Relaxed structures from a DFT study of an O vacancy near the interface of SiO2 on the polar faces of 4H-SiC

They can include metastable forms and reference structures, such as a clean host or a free molecule. Learned potentials proposed many of the starting structures, and made any amorphous part.

A reaction's end (C91H10O62Si120), relaxed in HSE06:
283
Lattice="11.0972 0 0 -0.4268 11.089 0 -0.8096 0.6209 25.9901" pbc="T T T"
C 4.028 4.637 0.518
C 3.143 7.631 0.649
C 7.93 1.048 0.749
C 4.889 1.645 0.685
C 0.94 5.3 0.737
C 6.125 6.864 0.717
C 8.236 9.035 0.713
C 10.823 0.117 0.792
C 1.856 2.385 0.785
C 9.983 3.052 0.806
C 7.003 3.891 0.792
C 9.153 6.067 0.824
C 0.154 8.29 0.82
C 5.279 9.823 0.791
C 2.286 10.559 0.783
Si 2.724 5.855 1.183
Si 3.592 2.907 1.264
Si 5.708 5.13 1.305
Si 4.851 8.091 1.345
Si 7.005 10.33 1.288
Si 1.431 0.664 1.403
Si 6.565 2.178 1.367
Si 0.577 3.58 1.403
Si 8.708 4.319 1.408
Si -0.254 6.585 1.448
Si 7.825 7.324 1.36
Si 1.867 8.819 1.363
Si 9.951 9.5 1.388
Si 4.003 11.044 1.379
Si 9.603 1.367 1.516
C 2.732 5.843 3.133
C 6.574 2.151 3.249
C 3.599 2.901 3.181
C 5.709 5.111 3.203
C 7.858 7.319 3.241
C 4.861 8.074 3.226
C 1.887 8.804 3.246
C 7.016 10.313 3.202
C 1.45 0.668 3.277
C 9.583 1.388 3.346
C 0.599 3.609 3.276
C 8.717 4.355 3.276
C -0.239 6.57 3.299
C 9.98 9.52 3.268
C 4.016 11.035 3.254
Si 2.323 4.127 3.832
Si 4.432 6.341 3.828
Si 6.576 8.571 3.841
Si 6.154 0.428 3.869
Si 3.168 1.179 3.867
Si 0.194 1.895 3.931
Si 8.28 2.632 3.9
Si 5.292 3.387 3.852
Si 10.428 4.843 3.9
Si 7.421 5.594 3.859
Si 1.481 7.07 3.858
Si 9.566 7.803 3.893
Si 3.59 9.306 3.873
Si 0.601 10.025 3.888
Si 8.71 10.749 3.906
C 5.306 3.378 5.747
C 2.336 4.124 5.738
C 7.436 5.593 5.748
C 4.447 6.341 5.728
C 1.488 7.07 5.749
C 6.585 8.563 5.737
C 6.163 0.414 5.757
C 3.178 1.171 5.764
C 0.195 1.895 5.801
C 8.29 2.629 5.776
C 10.437 4.847 5.774
C 9.58 7.804 5.772
C 3.601 9.302 5.763
C 0.615 10.027 5.778
C 8.718 10.751 5.783
Si 1.477 0.666 6.405
Si 9.574 1.392 6.387
Si 6.58 2.134 6.378
Si 3.607 2.89 6.388
Si 0.636 3.626 6.383
Si 8.723 4.358 6.373
Si 5.724 5.108 6.359
Si 2.758 5.841 6.382
Si -0.219 6.575 6.37
Si 7.861 7.325 6.36
Si 4.881 8.064 6.368
Si 1.903 8.795 6.389
Si 10.006 9.528 6.4
Si 7.011 10.275 6.395
Si 4.032 11.024 6.391
C 8.737 4.354 8.248
C 5.731 5.106 8.237
C -0.204 6.578 8.243
C 7.87 7.329 8.231
C 1.484 0.667 8.291
C 9.582 1.387 8.256
C 6.586 2.122 8.257
C 3.618 2.882 8.283
C 0.651 3.625 8.257
C 2.765 5.837 8.276
C 4.893 8.06 8.259
C 1.913 8.794 8.275
C 10.017 9.531 8.28
C 7.02 10.277 8.282
C 4.04 11.019 8.283
Si 10.048 3.101 8.846
Si 7 3.853 8.83
Si 9.172 6.111 8.82
Si 7.881 0.914 8.911
Si 4.889 1.65 8.935
Si 1.917 2.398 8.923
Si 4.041 4.604 8.912
Si 1.06 5.342 8.908
Si 6.174 6.825 8.875
Si 3.196 7.561 8.907
Si 0.206 8.296 8.896
Si 8.304 9.042 8.898
Si 5.316 9.781 8.912
Si 2.339 10.52 8.911
Si -0.657 11.262 8.905
C 10.07 3.087 10.704
C 7.002 3.841 10.677
C 9.183 6.115 10.665
C 7.895 0.917 10.816
C 1.924 2.404 10.826
C 4.055 4.602 10.816
C 1.069 5.335 10.815
C 6.189 6.818 10.762
C 3.212 7.56 10.805
C 0.212 8.288 10.783
C 8.312 9.04 10.789
C 5.327 9.779 10.81
C 2.345 10.52 10.796
C -0.652 11.268 10.793
C 4.896 1.648 10.859
Si 8.751 4.348 11.084
Si 1.489 0.669 11.402
Si 9.604 1.42 11.447
Si 6.624 2.158 11.441
Si 5.791 5.085 11.373
Si 2.784 5.838 11.443
Si -0.236 6.554 11.393
Si 7.902 7.291 11.373
Si 4.929 8.046 11.429
Si 1.918 8.791 11.404
Si 10.032 9.535 11.386
Si 7.037 10.275 11.428
Si 3.617 2.896 11.495
Si 0.621 3.614 11.455
Si 4.044 10.996 11.466
C 8.767 4.331 12.806
C 5.846 5.069 13.249
C 1.5 0.668 13.257
C 2.813 5.853 13.345
C -0.252 6.524 13.294
C 7.931 7.257 13.264
C 4.966 8.033 13.344
C 1.915 8.787 13.275
C 10.045 9.547 13.252
C 7.045 10.275 13.314
C 9.606 1.445 13.419
C 6.647 2.17 13.368
C 0.588 3.616 13.41
C 4.053 10.977 13.385
C 3.605 2.913 13.459
Si 10.219 4.785 13.839
Si 7.664 5.428 13.778
Si 9.624 7.803 13.831
Si 8.381 2.874 13.863
Si 5.376 3.405 13.943
Si 4.588 6.288 13.894
Si 1.457 7.067 13.89
Si 6.695 8.516 13.928
Si 0.652 10.031 13.867
Si 8.756 10.766 13.913
Si 6.2 0.426 13.963
Si 3.185 1.134 13.956
Si 0.247 1.86 13.989
Si 2.271 4.195 14.036
Si 3.622 9.198 13.959
C 8.742 4.399 15.123
H 1.315 7.151 15.341
O 4.832 6.145 15.526
O 9.559 7.929 15.46
O 0.712 10.179 15.511
O 8.76 10.503 15.541
O 6.104 0.46 15.583
O 2.968 1.009 15.584
O 0.437 1.625 15.649
O 5.557 3.617 15.57
O 2.012 4.517 15.647
O 7.013 8.554 15.559
O 3.532 8.857 15.554
Si 8.504 8.991 16.098
Si 1.544 0.514 16.205
H 8.723 4.438 16.208
Si 5.221 4.895 16.497
Si 3.384 8.195 17.021
Si 6.225 0.788 17.149
H 10.38 1.752 17.145
Si 2.45 5.162 17.077
O 2.588 6.778 17.088
O 7.446 1.824 17.353
O 3.908 4.537 17.37
O 6.287 5.255 17.649
O 4.877 1.508 17.71
O 4.839 8.084 17.715
O 8.762 8.947 17.659
O 1.207 11.434 17.806
O 2.591 9.261 17.901
O 6.08 10.462 17.898
O 9.999 1.568 18.011
O 1.528 4.666 18.308
Si 8.589 2.2 18.43
O 8.713 3.825 18.551
Si 5.657 9.1 18.671
O 8.966 6.549 18.821
Si 1.629 10.178 18.788
Si 8.488 8.091 18.991
Si 4.508 2.236 19.115
H 0.462 9.377 19.106
Si 5.852 5.032 19.236
O 6.902 8.247 19.246
O 2.956 2.661 19.259
O 5.459 3.482 19.433
Si 8.665 5.118 19.534
Si 1.861 3.777 19.638
H 4.792 5.938 19.668
O 8.138 1.504 19.823
O 4.771 9.535 19.936
O 7.174 5.258 20.139
O 4.865 1.14 20.232
O 0.494 3.085 20.163
O 9.317 8.78 20.17
O 2.422 10.601 20.165
H -0.221 10.847 20.497
Si 3.985 10.745 20.64
O 9.715 4.863 20.725
O 2.395 4.729 20.866
Si 9.937 9.924 21.121
Si -0.538 3.611 21.307
Si 8.497 1.252 21.372
O 8.733 10.885 21.635
O 9.56 2.428 21.745
O 0.995 6.752 21.795
O 7.124 1.245 22.239
Si 1.615 5.295 22.178
O 4.473 10.694 22.186
O -0.365 9.077 22.257
O 0.402 4.234 22.492
Si 0.133 7.662 22.824
Si 5.525 11.571 23.071
O 9.928 6.779 23.243
O 2.51 5.525 23.508
O 5.091 1.491 23.946
O 8.796 4.449 24.129
O 1.111 7.918 24.096
O 4.072 3.701 24.245
O 6.178 10.657 24.216
O 9.711 2.02 24.346
O 5.041 5.998 24.33
O 3.903 8.197 24.296
O 6.641 8.248 24.312
O 2.527 1.621 24.424
O 2.346 10.131 24.357
O 8.699 10.357 24.404
O -0.041 11.243 24.361
Si 9.553 5.86 24.506
Si 3.643 5.182 24.617
Si 3.985 2.221 24.81
Si 5.283 7.518 24.843
Si 2.41 8.577 24.794
Si 7.279 9.679 24.843
Si 1.453 11.326 24.935
Si 9.599 11.626 24.926
Si 8.757 3.115 25.076
O -0.132 5.657 25.319
O 7.403 2.146 25.363
O 8.515 6.747 25.383
H 0.97 3.013 25.681
H 6.226 4.497 25.689
H -0.67 8.868 25.717
H 4.443 10.461 25.688
